Relaxed structures: AlAs0.875Sb0.125/InAs on InP(110)

Each layer is strained to the substrate's lattice, and an alloy is one quasirandom cell.

Bulk AlAs0.875Sb0.125, strained in its (110) plane (16 Al, 14 As and 2 Sb atoms), relaxed in r2SCAN+rVV10:
32
Lattice="8.3226 0 0 0 11.77 0 0 0 7.9878" pbc="T T T"
As 2.065 4.46 1.018
As 6.259 4.456 1.017
Al 0.016 5.871 1.015
Al 4.146 5.852 1
As 2.065 10.285 1.014
As 6.262 10.28 1.017
Al 0.007 11.757 1.006
Al 4.161 11.668 1.088
Al 6.257 8.704 2.909
As 0.017 1.514 2.977
As 4.144 1.513 2.968
Al 6.247 2.934 2.994
Al 2.077 2.953 2.978
As 0.017 7.345 2.981
As 4.143 7.342 2.982
Al 2.063 8.79 2.99
Al 4.054 11.752 4.89
Al 0.094 0.072 4.99
As 2.065 4.456 4.973
As 6.26 4.456 4.973
Al 0.002 5.89 4.977
Al 4.161 5.871 4.993
As 2.054 10.281 4.977
Sb 6.257 10.296 4.983
As 0.02 1.514 7.011
Sb 4.15 1.515 7.004
Al 1.989 3.035 7.005
Al 6.341 3.014 6.988
As 0.017 7.341 7.005
As 4.144 7.341 7.005
Al 2.079 8.809 6.996
Al 6.242 8.724 7.084

A superlattice of the two layers (32 Al, 60 As, 32 In and 4 Sb atoms), relaxed in r2SCAN:
128
Lattice="8.3226 0 0 0 11.77 0 0 0 33.6502" pbc="T T T"
Al 0.002 0.014 1.04
Al 4.16 0.017 1.004
As 2.082 4.514 1.037
Al 0.007 5.875 1.003
Al 4.153 5.884 1.019
As 6.24 10.402 1.029
As 6.24 4.514 1.073
As 2.083 10.408 1.073
As 4.143 1.593 2.918
As 0.019 7.409 2.934
Al 6.249 8.764 2.87
As 0.018 1.59 2.972
Al 2.078 3.019 2.985
Al 6.245 2.992 3.016
As 4.141 7.409 2.968
Al 2.07 8.854 2.986
Al 4.053 0.04 4.837
Al 0.095 0.135 4.974
As 2.063 4.53 4.969
As 6.262 4.53 4.976
Al 4.161 5.938 4.98
Al 0.001 5.965 4.951
As 2.053 10.344 4.972
Sb 6.259 10.355 4.955
As 0.02 1.58 6.992
Sb 4.15 1.577 6.963
Al 1.989 3.1 6.993
Al 6.342 3.079 6.98
As 0.017 7.411 6.982
As 4.144 7.41 6.989
Al 2.08 8.873 6.989
Al 6.241 8.791 7.069
Al 0.006 0.051 8.972
As 2.066 4.526 8.996
As 6.258 4.52 8.994
Al 0.014 5.936 8.978
Al 4.147 5.918 8.968
As 6.261 10.346 8.997
As 2.065 10.352 8.99
Al 4.161 11.735 9.048
As 0.017 1.582 10.935
As 4.145 1.576 10.938
As 0.017 7.413 10.943
As 4.144 7.41 10.944
Al 6.256 8.775 10.9
Al 2.077 3.015 10.955
Al 6.246 2.997 10.968
Al 2.064 8.854 10.962
Al 4.051 0.041 12.864
Al 0.097 0.132 12.937
As 2.067 4.526 12.948
As 6.258 4.526 12.943
Al 0.002 5.945 12.928
Al 4.161 5.928 12.942
As 2.054 10.351 12.949
Sb 6.257 10.369 12.988
As 0.025 1.613 14.909
Al 6.347 3.056 14.936
As 0.018 7.431 14.91
As 4.142 7.431 14.906
Al 2.079 8.841 14.938
Sb 4.147 1.607 14.955
Al 1.985 3.092 14.971
Al 6.242 8.749 15.063
As 6.266 4.342 17.017
In 4.154 5.881 17.047
As 2.06 10.147 17.011
In 0.003 11.763 17.02
As 2.057 4.342 17.059
In 0.007 5.928 17.087
As 6.267 10.144 17.07
In 4.162 11.677 17.147
In 6.246 2.919 19.241
As 4.166 1.363 19.32
As 8.319 1.355 19.266
In 2.077 2.904 19.263
As 4.165 7.257 19.285
As 8.32 7.261 19.333
In 2.076 8.798 19.275
In 6.247 8.806 19.32
As 2.084 4.298 21.49
As 6.239 4.3 21.481
In 0.001 5.837 21.523
In 4.16 5.85 21.499
As 2.084 10.204 21.492
As 6.238 10.21 21.523
In 0.001 11.745 21.502
In 4.16 11.754 21.541
As 0.001 1.371 23.722
As 4.16 1.378 23.749
In 2.079 2.915 23.717
In 6.243 2.915 23.712
As 0.001 7.251 23.729
As 4.16 7.25 23.718
In 2.08 8.797 23.71
In 6.242 8.792 23.723
As 2.08 4.314 25.932
As 6.243 4.313 25.931
In 0.001 5.855 25.946
In 4.161 5.855 25.94
As 2.08 10.193 25.932
As 6.243 10.197 25.932
In 0.001 11.74 25.942
In 4.16 11.737 25.951
In 2.079 2.916 28.146
In 6.243 2.915 28.15
In 2.08 8.795 28.149
In 6.242 8.79 28.137
As 0.001 1.369 28.164
As 4.16 1.373 28.16
As 0.001 7.25 28.165
As 4.16 7.249 28.163
As 6.242 10.197 30.339
As 2.08 4.307 30.365
As 6.243 4.308 30.371
In 0.001 5.86 30.389
In 4.161 5.859 30.391
As 2.081 10.191 30.368
In 0.001 11.744 30.388
In 4.16 11.744 30.373
As 4.164 1.347 32.609
As 8.319 1.348 32.636
In 2.082 2.916 32.587
In 6.241 2.929 32.604
As 4.165 7.243 32.632
As 8.319 7.243 32.625
In 2.081 8.817 32.602
In 6.242 8.826 32.563
